Relaxed structures from a DFT study of one V atom on free-standing pristine monolayer 1T-TiS2

They can include metastable forms and reference structures, such as a clean host or a free molecule. Learned potentials proposed many of the starting structures, and made any amorphous part.

A slab (S32Ti16V), relaxed in r2SCAN+rVV10:
49
Lattice="13.645 0 0 -6.8225 11.8169 0 0 0 17" pbc="T T F"
S 0.854 2.452 6.547
S 4.3 2.47 6.526
S 11.051 2.472 6.521
S -0.859 5.412 6.523
S 2.566 5.412 6.525
S 5.98 5.381 6.526
S 9.373 5.381 6.525
S 7.678 8.326 6.477
S -2.563 8.373 6.546
S 0.853 8.378 6.522
S 4.273 8.374 6.548
S -4.224 11.344 6.477
S -0.827 11.348 6.525
S 5.933 11.346 6.477
S 2.532 11.35 6.521
S 7.676 2.461 6.558
Ti 7.672 10.341 7.673
Ti 2.635 1.536 7.894
Ti 12.706 1.538 7.889
Ti 0.846 4.445 7.919
Ti 5.958 7.29 7.894
Ti 9.389 7.29 7.898
Ti -0.85 7.384 7.921
Ti 2.544 7.384 7.919
Ti -2.472 10.381 7.897
Ti 4.168 10.384 7.889
Ti 5.998 1.492 7.994
Ti 9.349 1.496 7.988
Ti -2.554 4.44 7.963
Ti 4.253 4.437 7.964
Ti 7.676 4.399 7.994
Ti 0.848 10.331 7.963
S 0.849 0.489 9.324
S 11.089 0.491 9.346
S -0.857 3.443 9.348
S 2.554 3.444 9.349
S 0.849 6.403 9.343
S 4.264 6.406 9.349
S -4.269 9.358 9.327
S 2.559 9.361 9.348
S 5.971 9.36 9.324
S 4.254 0.49 9.35
S 7.671 0.489 9.395
S 5.96 3.452 9.391
S 9.382 3.452 9.395
S -2.566 6.407 9.353
S 7.672 6.41 9.35
S -0.862 9.359 9.353
V 7.673 10.341 10.523

A slab (S32Ti16V), relaxed in r2SCAN+rVV10:
49
Lattice="13.645 0 0 -6.8225 11.8169 0 0 0 17" pbc="T T F"
S 0.781 2.463 6.477
S 4.269 2.461 6.477
S 7.667 2.465 6.525
S 11.025 2.467 6.521
S -0.923 5.406 6.521
S 2.525 5.386 6.547
S 5.97 5.405 6.526
S -2.6 8.315 6.524
S 0.812 8.346 6.523
S 4.236 8.346 6.526
S 7.651 8.315 6.526
S -4.296 11.26 6.476
S -0.892 11.307 6.545
S 2.524 11.312 6.523
S 5.944 11.308 6.547
S 9.348 5.395 6.557
Ti 2.521 1.458 7.673
Ti 6.021 1.498 7.897
Ti 12.662 1.502 7.889
Ti 0.732 4.472 7.889
Ti 4.306 4.469 7.893
Ti 2.518 7.379 7.92
Ti -2.585 10.224 7.896
Ti 7.629 10.224 7.893
Ti 0.821 10.318 7.921
Ti 4.215 10.318 7.919
Ti 9.341 1.448 7.964
Ti 7.669 4.426 7.993
Ti 11.02 4.43 7.988
Ti 9.348 7.333 7.992
Ti -0.882 7.374 7.964
Ti 5.924 7.371 7.964
S 0.82 0.477 9.323
S 4.223 0.475 9.327
S 11.053 0.478 9.349
S -0.885 3.425 9.346
S 2.521 3.423 9.323
S 5.925 3.424 9.349
S 0.814 6.377 9.349
S 4.225 6.378 9.349
S -4.302 9.344 9.349
S 2.52 9.337 9.344
S 5.935 9.34 9.349
S 7.631 0.476 9.353
S 9.342 3.424 9.395
S -2.593 6.386 9.395
S 7.631 6.386 9.39
S -0.896 9.341 9.353
V 2.521 1.459 10.524

A slab (S32Ti16V, net moment 3 μB), relaxed in r2SCAN+rVV10:
49
Lattice="13.645 0 0 -6.8225 11.8169 0 0 0 17" pbc="T T F"
S 0.896 2.48 7
S 4.294 2.481 6.967
S 7.678 2.478 6.983
S 11.078 2.462 7.049
S -0.855 5.422 6.981
S 2.567 5.414 6.963
S 5.982 5.42 6.993
S 9.376 5.421 6.99
S -2.555 8.366 6.986
S 0.842 8.362 6.982
S -0.85 11.343 6.953
S 2.53 11.348 7.03
S -4.215 11.356 6.992
S 4.27 8.342 7.051
S 7.67 8.371 7.068
S 5.951 11.306 7.617
Ti 2.659 1.531 8.425
Ti 5.956 1.479 8.401
Ti 9.255 1.52 8.444
Ti -0.8 1.791 8.379
Ti 4.259 4.412 8.408
Ti 7.67 4.426 8.44
Ti -2.576 4.496 8.397
Ti 0.891 4.52 8.395
Ti 2.497 7.334 8.41
Ti -4.227 7.356 8.411
Ti -0.859 7.389 8.368
Ti 3.941 10.174 8.418
Ti -5.648 10.251 8.388
Ti -2.447 10.335 8.403
Ti 0.765 10.322 8.408
Ti 5.943 7.251 8.468
S 4.317 0.496 9.83
S 7.624 0.494 9.835
S 5.959 3.443 9.819
S 2.578 3.491 9.826
S 9.366 3.485 9.835
S -2.552 6.404 9.83
S 0.816 6.405 9.838
S 4.23 6.359 9.84
S 7.696 6.369 9.847
S -0.866 9.318 9.846
S -0.854 3.536 9.875
S -4.18 9.315 9.885
S 2.433 9.287 9.904
S 1.043 0.598 9.971
S 10.887 0.566 10.02
S 5.929 9.146 10.047
V 5.963 11.317 9.989

A slab (S32Ti16V, net moment 3 μB), relaxed in r2SCAN+rVV10:
49
Lattice="13.645 0 0 -6.8225 11.8169 0 0 0 17" pbc="T T F"
V 11.088 0.505 7.013
S 11.125 2.673 6.952
S 2.364 11.223 7.032
S 6.164 11.253 6.983
S 0.974 2.532 7.097
S 7.588 2.505 7.117
S 4.261 8.283 7.127
S 4.274 2.501 7.155
S 2.591 5.415 7.164
S 5.958 5.415 7.172
S 9.355 5.449 7.156
S -0.824 5.46 7.162
S 0.831 8.327 7.177
S 7.687 8.333 7.167
S -2.551 8.376 7.185
S -4.216 11.325 7.167
S -0.909 11.321 7.173
Ti -2.537 4.571 8.534
Ti 2.642 1.498 8.593
Ti 5.855 1.485 8.598
Ti -0.532 1.642 8.584
Ti 9.054 1.568 8.613
Ti 4.268 4.431 8.634
Ti 0.909 4.485 8.591
Ti 7.635 4.465 8.593
Ti 2.518 7.298 8.608
Ti 5.984 7.323 8.607
Ti -4.264 7.396 8.563
Ti -0.851 7.409 8.596
Ti 4.211 10.029 8.621
Ti -5.848 10.3 8.555
Ti -2.548 10.341 8.603
Ti 0.751 10.288 8.576
S 11.101 0.514 9.384
S 9.382 3.448 9.934
S -0.863 3.476 9.949
S 0.879 0.47 9.972
S 4.257 0.477 10.048
S 7.622 0.463 10.011
S 2.565 3.457 10.02
S 5.962 3.452 10.017
S -2.574 6.399 10.01
S 0.84 6.405 10.039
S 4.262 6.396 10.023
S 7.677 6.399 10.015
S -4.272 9.341 10.019
S -0.887 9.338 10.035
S 2.514 9.339 10.001
S 5.973 9.356 9.954

A slab (S32Ti16V, net moment 3 μB), relaxed in r2SCAN+rVV10:
49
Lattice="13.645 0 0 -6.8225 11.8169 0 0 0 17" pbc="T T F"
V 11.093 0.497 6.58
S 11.076 2.549 7.507
S 2.489 11.29 7.511
S 6.04 11.278 7.506
S 0.861 2.469 7.564
S 4.261 2.462 7.575
S 7.667 2.467 7.566
S -0.852 5.428 7.571
S 2.557 5.417 7.576
S 5.968 5.419 7.571
S 9.373 5.426 7.569
S -2.561 8.371 7.569
S 0.842 8.366 7.575
S 4.263 8.366 7.568
S 7.679 8.363 7.57
S -4.256 11.325 7.57
S -0.863 11.323 7.574
Ti -0.813 1.502 8.994
Ti 2.561 1.476 9.002
Ti 5.947 1.489 8.991
Ti 9.327 1.508 9.016
Ti 0.853 4.435 9.002
Ti 4.261 4.433 8.988
Ti 7.669 4.449 8.986
Ti -2.56 4.526 9.011
Ti -0.853 7.378 8.966
Ti 2.553 7.366 8.993
Ti 5.983 7.373 8.988
Ti 9.376 7.386 8.964
Ti -5.886 10.294 9.015
Ti -2.567 10.347 8.965
Ti 0.759 10.292 9.015
Ti 4.265 10.279 9.017
S 11.089 0.497 10.323
S 0.853 0.497 10.388
S 4.263 0.492 10.399
S 7.674 0.493 10.385
S -0.851 3.449 10.386
S 2.559 3.45 10.397
S 5.966 3.45 10.392
S 9.381 3.452 10.387
S -2.555 6.413 10.418
S 0.85 6.405 10.399
S 4.263 6.399 10.393
S 7.676 6.404 10.399
S -4.252 9.354 10.42
S -0.861 9.353 10.416
S 2.557 9.359 10.382
S 5.971 9.358 10.387

A slab (S32Ti16V, net moment 3 μB), relaxed in r2SCAN+rVV10:
49
Lattice="13.645 0 0 -6.8225 11.8169 0 0 0 17" pbc="T T F"
S 0.849 2.465 6.616
S 4.267 2.472 6.583
S 7.662 2.471 6.58
S 11.086 2.464 6.615
S -0.855 5.421 6.606
S 2.558 5.418 6.602
S 5.965 5.409 6.584
S 9.376 5.416 6.601
S -2.558 8.37 6.608
S 0.848 8.371 6.607
S 4.262 8.373 6.618
S 7.672 8.371 6.615
S -4.265 11.328 6.615
S -0.855 11.328 6.602
S 2.556 11.327 6.615
S 5.966 11.328 6.679
Ti -0.853 1.531 8.001
Ti 2.641 1.525 7.989
Ti 5.969 1.474 8.036
Ti 9.292 1.528 7.984
Ti 0.853 4.444 8.003
Ti 4.255 4.432 8.035
Ti 7.68 4.432 8.036
Ti 11.077 4.437 8.004
Ti 5.97 7.285 7.986
Ti -4.251 7.372 8.011
Ti -0.856 7.386 8.014
Ti 2.544 7.377 8.006
Ti -5.918 10.309 7.986
Ti -2.542 10.341 8.013
Ti 0.836 10.344 8.01
Ti 4.213 10.314 7.992
S 4.271 0.493 9.43
S 7.662 0.495 9.431
S 5.967 3.448 9.431
S -0.855 3.458 9.436
S 2.564 3.455 9.429
S 9.372 3.456 9.431
S -2.562 6.401 9.427
S 0.85 6.402 9.425
S 4.261 6.392 9.427
S 7.676 6.393 9.427
S -4.26 9.352 9.434
S -0.854 9.357 9.429
S 2.549 9.353 9.435
S 0.925 0.529 9.494
S 11.006 0.536 9.495
S 5.971 9.276 9.492
V 5.962 11.331 10.42

A slab (S32Ti16V, net moment 2 μB), relaxed in r2SCAN+rVV10:
49
Lattice="13.645 0 0 -6.8225 11.8169 0 0 0 17" pbc="T T F"
S 5.9 10.963 6.494
S 4.216 7.811 6.594
S 7.707 8.163 6.809
S -4.218 11.415 6.916
S -2.542 8.39 6.978
S 0.83 8.407 7.002
S 4.3 2.41 7.143
S 2.555 5.233 7.06
S 6.011 5.204 7.067
S -0.751 11.386 7.1
S 9.446 5.278 7.179
S -0.881 5.408 7.205
S 7.796 2.425 7.338
S 0.725 2.548 7.348
S 2.741 11.573 7.319
S 11.306 2.317 7.612
Ti 4.029 9.695 7.76
Ti 7.585 10.259 7.944
Ti 5.977 7.189 8.272
Ti 2.479 7.213 8.36
Ti -4.293 7.447 8.367
Ti -0.858 7.451 8.426
Ti -2.606 10.357 8.367
Ti 2.575 1.501 8.469
Ti 0.835 10.315 8.533
V 5.115 11.814 8.5
Ti 6.015 1.457 8.634
Ti 4.269 4.365 8.574
Ti 7.701 4.37 8.634
Ti 0.932 4.602 8.64
Ti -2.568 4.628 8.728
Ti 9.468 1.558 9.057
Ti -0.622 2.119 9.241
S 5.748 9.497 9.388
S 0.668 0.242 9.683
S 2.683 9.266 9.655
S -4.386 9.39 9.664
S 4.29 6.407 9.795
S 7.607 6.538 9.821
S 4.16 0.429 9.902
S -2.602 6.611 9.933
S 0.854 6.581 9.94
S -0.891 9.405 9.859
S 2.579 3.409 9.999
S 5.951 3.426 10.023
S 7.627 0.401 10.085
S 9.347 3.652 10.191
S -0.806 4.003 10.405
S 11.154 0.852 10.506

A slab (S32Ti16V, net moment 2 μB), relaxed in r2SCAN+rVV10:
49
Lattice="13.645 0 0 -6.8225 11.8169 0 0 0 17" pbc="T T F"
S 6.248 11.566 6.494
S 1.313 2.783 6.595
S -4.069 11.401 6.809
S 7.62 8.285 6.916
S -0.896 5.417 7.002
S -2.567 8.346 6.978
S 4.468 2.531 7.068
S 9.379 5.296 7.1
S 6.032 5.41 7.143
S 2.715 5.51 7.06
S 0.846 8.399 7.206
S -0.701 11.336 7.179
S 10.963 2.179 7.32
S 7.768 2.375 7.338
S 4.125 8.437 7.347
S 2.793 11.207 7.613
Ti -0.412 2.002 7.761
Ti -5.945 10.457 7.945
Ti 2.731 1.569 8.272
Ti 0.962 4.586 8.36
Ti -0.912 7.357 8.426
Ti 9.343 7.419 8.367
Ti -2.626 10.335 8.366
V 11.941 0.002 8.5
Ti -2.546 4.459 8.534
Ti 5.957 7.359 8.469
Ti 6.036 1.486 8.634
Ti 7.715 4.403 8.634
Ti 4.324 4.46 8.574
Ti 2.45 7.23 8.64
Ti 0.677 10.249 8.728
Ti 9.354 1.361 9.057
Ti 3.823 9.819 9.24
S 0.619 0.613 9.388
S -0.714 3.383 9.656
S -4.356 9.443 9.664
S 6.094 9.639 9.683
S 4.111 0.482 9.821
S 2.566 3.421 9.796
S 0.697 6.31 9.94
S -2.621 6.41 9.859
S 7.678 6.521 9.901
S -1.056 9.287 9.933
S 5.979 3.473 10.023
S 4.307 6.401 9.999
S 9.436 3.534 10.085
S 7.48 0.419 10.191
S 2.1 9.036 10.406
S 10.809 0.253 10.506

A slab (S32Ti16V, net moment 1 μB), relaxed in r2SCAN+rVV10:
49
Lattice="13.645 0 0 -6.8225 11.8169 0 0 0 17" pbc="T T F"
S 10.832 2.697 6.722
S 6.043 10.994 6.729
S 2.588 11.34 6.911
S 7.564 2.528 6.954
S 9.326 5.436 7.041
S 4.264 8.244 6.962
S 0.861 8.341 6.979
S -2.561 8.372 6.984
S -0.873 11.348 6.974
S -0.827 5.367 7.126
S 5.898 5.376 7.09
S 7.66 8.318 7.052
S -4.295 11.375 7.13
S 4.153 2.45 7.154
S 2.492 5.328 7.155
V 12.182 1.129 7.467
S 0.536 2.285 7.537
Ti 9.273 1.57 8.274
Ti 4.286 10.185 8.281
Ti 0.899 10.372 8.31
Ti 5.998 1.478 8.441
Ti 2.562 7.395 8.441
Ti 9.368 7.38 8.434
Ti -0.863 7.457 8.393
Ti -2.5 10.308 8.4
Ti 7.597 4.452 8.479
Ti 10.989 4.554 8.484
Ti 5.962 7.307 8.488
Ti 7.746 10.21 8.5
Ti 4.181 4.384 8.588
Ti 2.688 1.357 8.675
Ti 0.795 4.6 8.671
S 11.264 0.593 9.501
Ti -0.338 1.779 9.642
S 7.724 0.483 9.765
S 9.368 3.404 9.808
S -0.815 9.382 9.801
S 2.572 9.409 9.761
S 5.921 9.369 9.81
S 4.373 0.407 9.94
S 5.975 3.413 9.91
S 4.23 6.423 9.906
S 7.651 6.39 9.895
S -2.584 6.484 9.851
S 0.828 6.543 9.937
S -4.205 9.297 9.859
S 2.509 3.421 10.007
S 1.157 0.202 10.278
S -0.953 3.866 10.276

A slab (S32Ti16V, net moment 3 μB), relaxed in r2SCAN+rVV10:
49
Lattice="13.645 0 0 -6.8225 11.8169 0 0 0 17" pbc="T T F"
Ti -0.869 3.361 6.921
S 1.034 2.251 7
S 10.855 2.271 7.004
S -0.868 5.572 7.023
S 2.624 5.397 7.147
S 9.268 5.391 7.137
S 5.946 11.068 7.055
S 4.282 2.376 7.224
S 7.608 2.377 7.22
S 5.942 5.375 7.191
S -2.605 8.344 7.198
S 0.851 8.348 7.209
S 4.245 8.279 7.187
S 7.644 8.275 7.181
S -4.255 11.227 7.188
S 2.502 11.233 7.195
S -0.874 11.254 7.226
V 12.772 1.079 8.468
Ti 2.63 1.284 8.649
Ti 9.266 1.3 8.646
Ti 5.943 1.414 8.62
Ti 4.322 4.359 8.626
Ti 7.562 4.358 8.616
Ti 10.745 4.543 8.639
Ti 5.949 7.313 8.649
Ti 2.626 7.434 8.639
Ti 9.268 7.428 8.625
Ti -0.885 7.481 8.606
Ti -2.583 10.266 8.622
Ti 0.824 10.276 8.621
Ti 4.276 10.294 8.602
Ti 7.622 10.292 8.599
Ti 1.138 4.561 8.652
S -0.876 3.336 9.314
S 0.819 0.419 9.973
S 11.074 0.427 9.972
S 2.541 3.358 10.001
S 9.343 3.362 10.008
S 4.26 6.349 10.043
S 7.634 6.348 10.039
S -2.58 6.353 9.996
S 0.825 6.364 10.006
S -4.295 9.288 10.047
S 5.948 9.311 10.026
S 4.252 0.41 10.078
S 7.643 0.412 10.073
S 5.947 3.363 10.079
S -0.875 9.308 10.07
S 2.543 9.297 10.05
